Relaxed structures: P4/nmm SrHCl(001) on F-43m InP(110)

3 cells of SrHCl(001) on 2 of InP(110), with [100] along [1-10]; the film is strained by +1.9% and −3.9% in the plane and +1.3% along its normal. The learned potential PET-MAD placed the film on the substrate, for up to three pairs of terminations. DFT then relaxed up to 6 Å on each side of the interface, with the rest of the substrate held and the rest of the film rigid, and the same atoms of each slab alone.

The interface (18 Cl, 18 H, 22 In, 22 P and 18 Sr atoms), relaxed in r2SCAN+rVV10:
98
Lattice="4.162 0 0 0 11.772 0 0 0 56" pbc="T T F"
P 2.079 4.235 6.746
P 2.079 10.121 6.746
In 4.16 5.468 7.407
In 4.16 11.354 7.407
In 2.084 2.93 8.967
In 2.084 8.816 8.967
P 0.002 1.466 9.067
P 0.002 7.352 9.067
P 2.082 4.383 11.101
P 2.082 10.269 11.101
In 0.002 5.865 11.161
In 0.002 11.752 11.161
P 0 1.472 13.207
In 2.081 2.943 13.207
P 0 7.358 13.207
In 2.081 8.829 13.207
In 0 0 15.288
P 2.081 4.415 15.288
In 0 5.886 15.288
P 2.081 10.3 15.288
P 0 1.472 17.369
In 2.081 2.943 17.369
P 0 7.358 17.369
In 2.081 8.829 17.369
In 0 0 19.45
P 2.081 4.415 19.45
In 0 5.886 19.45
P 2.081 10.3 19.45
P 0 1.472 21.531
In 2.081 2.943 21.531
P 0 7.358 21.531
In 2.081 8.829 21.531
P 2.08 4.459 23.59
In 4.161 5.934 23.634
In 4.161 11.693 23.553
P 2.08 10.222 23.66
P 4.161 1.496 25.537
In 2.08 2.921 25.621
P 4.161 7.355 25.795
In 2.08 8.855 25.873
In 4.16 5.408 27.429
In 4.16 11.621 27.418
P 2.079 4.081 27.859
P 2.079 10.332 27.949
Cl 4.158 1.277 29.9
Cl 4.158 5.506 30.298
Cl 4.158 9.062 30.424
Sr 2.077 3.33 31.095
Sr 2.077 11.087 31.193
Sr 2.077 7.278 31.493
H 4.158 3.289 32.527
H 2.077 1.364 32.556
H 4.158 11.199 32.626
H 2.077 5.2 32.692
H 4.158 7.219 32.823
H 2.077 9.26 32.784
Sr 4.158 1.357 34.042
Sr 4.158 5.234 34.115
Sr 4.158 9.234 34.126
Cl 2.077 3.314 35.134
Cl 2.077 7.237 35.134
Cl 2.077 11.162 35.134
Cl 4.158 1.352 37.203
Cl 4.158 5.276 37.203
Cl 4.158 9.2 37.203
Sr 2.077 3.314 38.256
Sr 2.077 7.238 38.256
Sr 2.077 11.162 38.256
H 2.077 1.352 39.691
H 4.158 3.313 39.677
H 2.077 5.276 39.691
H 4.158 7.237 39.677
H 2.077 9.2 39.691
H 4.158 11.161 39.677
Sr 4.158 1.352 41.112
Sr 4.158 5.276 41.112
Sr 4.158 9.2 41.112
Cl 2.077 3.314 42.165
Cl 2.077 7.237 42.165
Cl 2.077 11.162 42.165
Cl 4.158 1.352 44.233
Cl 4.158 5.276 44.233
Cl 4.158 9.2 44.233
Sr 2.076 3.316 45.301
Sr 2.076 7.24 45.301
Sr 2.076 11.164 45.301
H 2.076 1.354 46.724
H 4.16 3.315 46.712
H 2.076 5.278 46.724
H 4.16 7.239 46.712
H 2.076 9.202 46.724
H 4.16 11.163 46.712
Sr 0 1.355 48.14
Sr 0 5.279 48.14
Sr 0 9.203 48.14
Cl 2.08 3.319 49.27
Cl 2.08 7.243 49.27
Cl 2.08 11.167 49.27

The strained slab of P4/nmm SrHCl(001) alone (18 Cl, 18 H and 18 Sr atoms), relaxed in r2SCAN+rVV10:
54
Lattice="4.162 0 0 0 11.772 0 0 0 33.6" pbc="T T F"
Cl 4.157 1.359 7.211
Cl 4.157 5.283 7.211
Cl 4.157 9.207 7.211
Sr 2.076 3.32 8.343
Sr 2.076 7.244 8.343
Sr 2.076 11.168 8.343
H 2.075 1.355 9.77
H 4.154 3.318 9.759
H 2.075 5.279 9.77
H 4.154 7.242 9.759
H 2.075 9.203 9.77
H 4.154 11.166 9.759
Sr 4.156 1.356 11.185
Sr 4.156 5.28 11.185
Sr 4.156 9.204 11.185
Cl 2.074 3.316 12.253
Cl 2.074 7.24 12.253
Cl 2.074 11.164 12.253
Cl 4.155 1.354 14.322
Cl 4.155 5.278 14.322
Cl 4.155 9.203 14.322
Sr 2.074 3.316 15.375
Sr 2.074 7.24 15.375
Sr 2.074 11.165 15.375
H 2.074 1.354 16.81
H 4.155 3.316 16.796
H 2.074 5.278 16.81
H 4.155 7.24 16.796
H 2.074 9.202 16.81
H 4.155 11.164 16.796
Sr 4.155 1.354 18.231
Sr 4.155 5.278 18.231
Sr 4.155 9.202 18.231
Cl 2.074 3.316 19.284
Cl 2.074 7.24 19.284
Cl 2.074 11.164 19.284
Cl 4.155 1.354 21.352
Cl 4.155 5.278 21.352
Cl 4.155 9.203 21.352
Sr 2.073 3.319 22.42
Sr 2.073 7.243 22.42
Sr 2.073 11.167 22.42
H 2.073 1.357 23.843
H 4.157 3.317 23.831
H 2.073 5.281 23.843
H 4.157 7.241 23.831
H 2.073 9.205 23.843
H 4.157 11.165 23.831
Sr 4.159 1.358 25.259
Sr 4.159 5.282 25.259
Sr 4.159 9.206 25.259
Cl 2.077 3.322 26.389
Cl 2.077 7.246 26.389
Cl 2.077 11.17 26.389
